Relaxed surfaces of LaSc2O4 (Cmcm)

Miller indices refer to the conventional cell with roughly a = 3.2 Å, b = 10.6 Å, c = 10.4 Å. A slab's termination, or an adsorbate's site, needn't be the most stable one. Unless it was free, the lattice is the bulk crystal's, which may come from another functional.

A (130) slab with H added as an adsorbate (HLa8O32Sc16), relaxed in RPBE with the first 34 atoms held:
57
Lattice="7.2205 0 0 0 10.724 0 0 0 24.5183" pbc="T T F"
O 2.025 8.043 6.548
La 6.928 8.043 6.643
O 4.856 6.509 7.08
O 4.856 9.577 7.08
Sc 2.706 6.21 7.273
Sc 2.706 9.876 7.273
O 0.466 5.554 7.486
O 0.466 10.532 7.486
Sc 5.624 0.635 7.758
Sc 5.624 4.727 7.758
O 3.439 1.089 7.91
La 1.703 2.681 7.853
O 3.439 4.273 7.91
O 6.395 2.681 8.027
O 7.114 8.043 8.997
La 4.676 8.043 9.058
O 2.645 6.551 9.387
O 2.645 9.535 9.387
Sc 0.509 6.069 9.552
Sc 0.509 10.017 9.552
O 5.609 0.036 9.794
O 5.609 5.326 9.794
Sc 3.415 0.735 10.056
Sc 3.415 4.627 10.056
O 1.3 1.179 10.199
O 1.3 4.183 10.199
O 4.096 2.681 10.544
La 6.579 2.681 10.518
La 2.399 8.043 11.501
O 4.883 8.043 11.474
O 0.458 6.541 11.819
O 0.458 9.545 11.819
Sc 5.564 6.097 11.962
Sc 5.564 9.989 11.962
O 3.379 5.414 12.214
O 3.359 10.684 12.213
Sc 1.241 0.716 12.443
Sc 1.254 4.66 12.46
O 6.335 4.165 12.628
O 6.332 1.162 12.654
La 4.344 2.638 12.989
O 1.897 2.684 13.002
O 2.548 8.043 14.049
O 5.477 9.595 14.004
O 5.558 6.45 14.141
Sc 3.349 10.086 14.227
Sc 3.342 5.974 14.255
La 0.02 8.126 14.366
O 1.316 0.239 14.489
O 1.31 5.122 14.568
Sc 6.281 4.507 14.734
Sc 6.324 0.676 14.877
O 4.139 1.103 14.944
O 4.134 4.201 14.93
La 2.015 2.676 15.345
O 6.92 2.63 15.428
H 6.775 9.826 16.165

A (130) slab with H added as an adsorbate (HLa8O32Sc16), relaxed in RPBE with the first 34 atoms held:
57
Lattice="7.2205 0 0 0 10.724 0 0 0 24.5183" pbc="T T F"
O 2.025 8.043 6.548
La 6.928 8.043 6.643
O 4.856 6.509 7.08
O 4.856 9.577 7.08
Sc 2.706 6.21 7.273
Sc 2.706 9.876 7.273
O 0.466 5.554 7.486
O 0.466 10.532 7.486
Sc 5.624 0.635 7.758
Sc 5.624 4.727 7.758
O 3.439 1.089 7.91
La 1.703 2.681 7.853
O 3.439 4.273 7.91
O 6.395 2.681 8.027
O 7.114 8.043 8.997
La 4.676 8.043 9.058
O 2.645 6.551 9.387
O 2.645 9.535 9.387
Sc 0.509 6.069 9.552
Sc 0.509 10.017 9.552
O 5.609 0.036 9.794
O 5.609 5.326 9.794
Sc 3.415 0.735 10.056
Sc 3.415 4.627 10.056
O 1.3 1.179 10.199
O 1.3 4.183 10.199
O 4.096 2.681 10.544
La 6.579 2.681 10.518
La 2.399 8.043 11.501
O 4.883 8.043 11.474
O 0.458 6.541 11.819
O 0.458 9.545 11.819
Sc 5.564 6.097 11.962
Sc 5.564 9.989 11.962
O 3.368 5.365 12.223
O 3.381 10.688 12.17
Sc 1.319 0.673 12.472
Sc 1.244 4.638 12.477
O 6.352 1.18 12.625
O 6.333 4.156 12.626
O 1.854 2.671 13.045
La 4.286 2.668 12.951
O 2.598 8.001 13.934
O 5.517 6.417 14.126
La 0.124 7.91 14.077
O 5.601 9.615 14.133
Sc 3.342 5.969 14.249
O 1.293 0.252 14.549
O 1.198 5.346 14.496
Sc 3.47 9.933 14.545
Sc 6.297 0.85 14.691
Sc 6.278 4.476 14.72
O 4.169 1.139 14.892
O 4.089 4.187 14.948
La 2.094 2.46 15.406
O 6.99 2.667 15.491
H 3.368 9.448 16.397

A (130) slab with O added as an adsorbate (La8O33Sc16), relaxed in RPBE with the first 34 atoms held:
57
Lattice="7.2205 0 0 0 10.724 0 0 0 24.5183" pbc="T T F"
O 2.025 8.043 6.548
La 6.928 8.043 6.643
O 4.856 6.509 7.08
O 4.856 9.577 7.08
Sc 2.706 6.21 7.273
Sc 2.706 9.876 7.273
O 0.466 5.554 7.486
O 0.466 10.532 7.486
Sc 5.624 0.635 7.758
Sc 5.624 4.727 7.758
O 3.439 1.089 7.91
La 1.703 2.681 7.853
O 3.439 4.273 7.91
O 6.395 2.681 8.027
O 7.114 8.043 8.997
La 4.676 8.043 9.058
O 2.645 6.551 9.387
O 2.645 9.535 9.387
Sc 0.509 6.069 9.552
Sc 0.509 10.017 9.552
O 5.609 0.036 9.794
O 5.609 5.326 9.794
Sc 3.415 0.735 10.056
Sc 3.415 4.627 10.056
O 1.3 1.179 10.199
O 1.3 4.183 10.199
O 4.096 2.681 10.544
La 6.579 2.681 10.518
La 2.399 8.043 11.501
O 4.883 8.043 11.474
O 0.458 6.541 11.819
O 0.458 9.545 11.819
Sc 5.564 6.097 11.962
Sc 5.564 9.989 11.962
O 3.372 5.436 12.215
O 3.346 10.673 12.217
Sc 1.193 0.713 12.444
O 6.325 1.181 12.539
Sc 1.262 4.677 12.463
O 6.32 4.163 12.634
La 4.358 2.594 13.024
O 1.909 2.685 12.985
O 5.434 9.623 13.957
O 2.566 8.042 14.105
O 5.532 6.429 14.186
Sc 3.33 10.062 14.226
Sc 3.369 5.971 14.262
O 1.368 0.272 14.443
O 1.28 5.065 14.596
Sc 6.292 4.509 14.716
La 7.213 8.224 14.682
O 4.133 4.166 14.903
O 4.126 1.058 15.011
Sc 6.24 0.542 15.132
La 1.946 2.637 15.33
O 6.878 2.609 15.438
O 6.788 9.741 16.211
